Relaxed surfaces of MnGaO3 (P-1)

Miller indices refer to the conventional cell with roughly a = 6.2 Å, b = 6.0 Å, c = 3.2 Å, alpha = 83.3°, beta = 104.5°, gamma = 78.6°. A slab's termination, or an adsorbate's site, needn't be the most stable one. Unless it was free, the lattice is the bulk crystal's, which may come from another functional.

A (100) slab with O added as an adsorbate (8 Ga, 8 Mn and 25 O atoms, net moment 2 μB), relaxed in r2SCAN with the first 26 atoms held:
41
Lattice="5.9606 0 0 -0.7051 6.2372 0 0 0 24.2898" pbc="T T F"
O 5.578 1.542 5.969
O 2.989 1.595 5.994
O 2.637 4.713 5.994
O 5.225 4.66 5.969
Mn 4.459 0.014 6.151
Mn 4.107 3.133 6.151
Ga 1.298 1.558 6.841
Ga 0.945 4.677 6.841
O 1.11 3.115 7.84
O 0.757 6.234 7.84
O 4.487 0.031 8.121
O 4.135 3.15 8.121
Ga 4.236 1.581 9.085
Ga 3.884 4.7 9.085
Mn 1.523 0.002 9.811
Mn 1.17 3.12 9.811
O 2.606 1.502 9.902
O 2.254 4.621 9.902
O -0.119 1.692 10.021
O -0.472 4.811 10.021
O 1.366 0.005 11.769
O 1.014 3.123 11.769
O 4.601 0.194 11.888
O 4.248 3.313 11.888
Mn 5.685 1.695 11.979
Mn 5.332 4.813 11.979
Ga 2.97 0.137 12.727
Ga 2.621 3.211 12.728
O 2.364 4.783 13.647
O 2.73 1.666 13.751
O 5.755 1.7 13.918
O 5.398 4.819 13.939
Ga 5.902 0.148 14.906
Ga 5.575 3.247 14.906
Mn 2.4 4.795 15.595
O 1.624 0.127 15.738
O 4.172 0.146 15.694
O 1.329 3.223 15.727
O 3.878 3.251 15.702
Mn 2.754 1.676 15.758
O 2.792 1.7 17.431

A (100) slab (8 Ga, 8 Mn and 24 O atoms), relaxed in HSE06+D4 with the first 26 atoms held:
40
Lattice="5.9606 0 0 -0.7051 6.2372 0 0 0 24.2898" pbc="T T F"
O 5.578 1.542 5.969
O 2.989 1.595 5.994
O 2.637 4.713 5.994
O 5.225 4.66 5.969
Mn 4.459 0.014 6.151
Mn 4.107 3.133 6.151
Ga 1.298 1.558 6.841
Ga 0.945 4.677 6.841
O 1.11 3.115 7.84
O 0.757 6.234 7.84
O 4.487 0.031 8.121
O 4.135 3.15 8.121
Ga 4.236 1.581 9.085
Ga 3.884 4.7 9.085
Mn 1.523 0.002 9.811
Mn 1.17 3.12 9.811
O 2.606 1.502 9.902
O 2.254 4.621 9.902
O -0.119 1.692 10.021
O -0.472 4.811 10.021
O 1.366 0.005 11.769
O 1.014 3.123 11.769
O 4.601 0.194 11.888
O 4.248 3.313 11.888
Mn 5.685 1.695 11.979
Mn 5.332 4.813 11.979
Ga 2.973 0.115 12.682
Ga 2.62 3.234 12.682
O 2.72 1.665 13.637
O 2.368 4.783 13.637
O 5.749 1.699 13.926
O 5.396 4.818 13.926
Ga 5.909 0.138 14.915
Ga 5.557 3.256 14.915
Mn 2.746 1.683 15.585
Mn 2.394 4.802 15.585
O 4.221 0.078 15.747
O 3.868 3.197 15.747
O 1.625 0.179 15.776
O 1.272 3.298 15.776

A (100) slab with O added as an adsorbate (8 Ga, 8 Mn and 25 O atoms, net moment 2 μB), relaxed in HSE06+D4 with the first 26 atoms held:
41
Lattice="5.9606 0 0 -0.7051 6.2372 0 0 0 24.2898" pbc="T T F"
O 5.578 1.542 5.969
O 2.989 1.595 5.994
O 2.637 4.713 5.994
O 5.225 4.66 5.969
Mn 4.459 0.014 6.151
Mn 4.107 3.133 6.151
Ga 1.298 1.558 6.841
Ga 0.945 4.677 6.841
O 1.11 3.115 7.84
O 0.757 6.234 7.84
O 4.487 0.031 8.121
O 4.135 3.15 8.121
Ga 4.236 1.581 9.085
Ga 3.884 4.7 9.085
Mn 1.523 0.002 9.811
Mn 1.17 3.12 9.811
O 2.606 1.502 9.902
O 2.254 4.621 9.902
O -0.119 1.692 10.021
O -0.472 4.811 10.021
O 1.366 0.005 11.769
O 1.014 3.123 11.769
O 4.601 0.194 11.888
O 4.248 3.313 11.888
Mn 5.685 1.695 11.979
Mn 5.332 4.813 11.979
Ga 2.972 0.132 12.702
Ga 2.622 3.213 12.702
O 2.365 4.781 13.617
O 2.727 1.664 13.711
O 5.757 1.699 13.896
O 5.399 4.817 13.922
Ga 5.902 0.15 14.879
Ga 5.576 3.244 14.879
Mn 2.4 4.793 15.545
O 4.156 0.146 15.63
O 1.613 0.143 15.714
Mn 2.756 1.674 15.681
O 1.344 3.222 15.666
O 3.889 3.225 15.678
O 2.783 1.689 17.402
